Relaxed structures: R-3m Ge4As2Te7(0001) on P-3m1 CaMg2Bi2(0001)

4 cells of Ge4As2Te7(0001) on 3 of CaMg2Bi2(0001), with [11-20] along [1-100]; the film is strained by −1.0% and −1.0% in the plane and +1.2% along its normal. The learned potential PET-MAD placed the film on the substrate, for up to three pairs of terminations. DFT then relaxed up to 6 Å on each side of the interface, with the rest of the substrate held and the rest of the film rigid, and the same atoms of each slab alone.

The interface (8 As, 18 Bi, 9 Ca, 16 Ge, 18 Mg and 28 Te atoms), relaxed in r2SCAN+rVV10:
97
Lattice="0 8.1997 0 -7.1012 -4.0998 0 0 0 57.6" pbc="T T F"
Mg -4.735 -2.73 6.685
Mg -2.368 1.37 6.685
Mg -0.001 5.47 6.685
Bi -7.1 -1.364 7.304
Bi -2.366 -1.364 7.304
Bi -4.733 2.736 7.304
Ca -4.729 0.002 9.273
Ca -7.096 4.101 9.273
Ca -2.362 4.101 9.273
Bi -4.734 -2.733 11.133
Bi -2.367 1.367 11.133
Bi 0 5.466 11.133
Mg -2.367 -1.367 12.126
Mg -4.734 2.733 12.126
Mg 0 2.733 12.126
Mg -4.734 -2.733 14.095
Mg -2.367 1.367 14.095
Mg 0 5.466 14.095
Bi -2.367 -1.367 15.088
Bi -4.734 2.733 15.088
Bi 0 2.733 15.088
Ca -4.734 0 16.936
Ca 0 0 16.936
Ca -2.367 4.1 16.936
Bi -4.734 -2.733 18.783
Bi -2.367 1.367 18.783
Bi 0 5.466 18.783
Mg -2.367 -1.367 19.776
Mg -4.734 2.733 19.776
Mg 0 2.733 19.776
Mg -4.734 -2.733 21.745
Mg -2.367 1.367 21.745
Mg 0 5.466 21.745
Bi -7.097 -1.362 22.736
Bi -4.726 2.731 22.738
Bi -2.369 6.831 22.735
Ca -4.727 0.009 24.606
Ca -0.002 0.005 24.56
Ca -2.359 4.103 24.596
Bi -4.742 5.461 26.447
Bi -2.326 1.363 26.481
Bi -0.011 5.505 26.453
Mg -7.069 -1.352 27.314
Mg -4.726 2.732 27.293
Mg -2.375 -1.352 27.351
Te -3.744 2.062 29.986
Te -0.081 3.969 30.005
Te -3.55 6.114 29.991
Te -0.068 8.143 30.062
As -4.913 -0.197 31.485
As -1.175 1.917 31.543
As -4.982 3.763 31.672
As -1.507 6.127 31.73
Te -6.049 -2.058 33.441
Te -2.447 -0.075 33.467
Te -5.985 1.97 33.492
Te -2.467 4.072 33.508
Ge -3.741 1.895 35.175
Ge -0.19 3.945 35.175
Ge -3.741 5.995 35.175
Ge -0.19 8.045 35.175
Te -4.821 -0.054 36.99
Te -1.27 1.996 36.99
Te -4.821 4.046 36.99
Te -1.27 6.096 36.99
Ge -6.111 -2.2 38.718
Ge -2.56 -0.151 38.718
Ge -6.111 1.899 38.718
Ge -2.56 3.949 38.718
Te -3.646 1.988 40.496
Te -0.096 4.038 40.496
Te -3.646 6.088 40.496
Te -0.096 8.138 40.496
Ge -4.93 -0.151 42.277
Ge -1.379 1.899 42.277
Ge -4.93 3.949 42.277
Ge -1.379 5.999 42.277
Te -6.006 -2.106 44.012
Te -2.455 -0.056 44.012
Te -6.006 1.994 44.012
Te -2.455 4.044 44.012
Ge -3.746 1.903 45.833
Ge -0.196 3.953 45.833
Ge -3.746 6.003 45.833
Ge -0.196 8.053 45.833
Te -4.837 -0.07 47.517
Te -1.286 1.979 47.517
Te -4.837 4.029 47.517
Te -1.286 6.079 47.517
As -6.124 -2.185 49.37
As -2.574 -0.135 49.37
As -6.124 1.915 49.37
As -2.574 3.965 49.37
Te -3.652 1.984 50.931
Te -0.102 4.034 50.931
Te -3.652 6.084 50.931
Te -0.102 8.134 50.931

The strained slab of R-3m Ge4As2Te7(0001) alone (8 As, 16 Ge and 28 Te atoms), relaxed in r2SCAN+rVV10:
52
Lattice="0 8.1997 0 -7.1012 -4.0998 0 0 0 34.56" pbc="T T F"
Te -3.622 -2.062 6.847
Te -0.072 -0.012 6.846
Te -3.622 2.038 6.846
Te -0.071 4.088 6.847
As -4.935 -0.187 8.375
As -1.385 1.862 8.374
As -4.936 3.912 8.374
As -1.385 5.963 8.375
Te -5.993 -2.063 10.263
Te -2.442 -0.013 10.263
Te -5.993 2.037 10.263
Te -2.442 4.086 10.262
Ge -3.723 1.927 11.95
Ge -0.173 3.977 11.95
Ge -3.723 6.027 11.95
Ge -0.173 8.077 11.95
Te -4.803 -0.022 13.765
Te -1.253 2.028 13.765
Te -4.803 4.078 13.765
Te -1.253 6.128 13.765
Ge -6.093 -2.169 15.493
Ge -2.542 -0.119 15.493
Ge -6.093 1.931 15.493
Ge -2.542 3.981 15.493
Te -3.629 -2.08 17.272
Te -0.078 -0.03 17.272
Te -3.629 2.02 17.272
Te -0.078 4.069 17.272
Ge -4.912 -0.119 19.052
Ge -1.362 1.931 19.052
Ge -4.912 3.981 19.052
Ge -1.362 6.031 19.052
Te -5.989 -2.074 20.788
Te -2.438 -0.024 20.788
Te -5.989 2.026 20.788
Te -2.438 4.076 20.788
Ge -3.729 1.935 22.609
Ge -0.178 3.985 22.609
Ge -3.729 6.035 22.609
Ge -0.178 8.085 22.609
Te -4.819 -0.039 24.293
Te -1.269 2.011 24.293
Te -4.819 4.061 24.293
Te -1.269 6.111 24.293
As -6.107 -2.153 26.146
As -2.556 -0.103 26.146
As -6.107 1.947 26.146
As -2.556 3.997 26.146
Te -3.635 -2.084 27.706
Te -0.084 -0.034 27.706
Te -3.635 2.016 27.706
Te -0.084 4.066 27.706
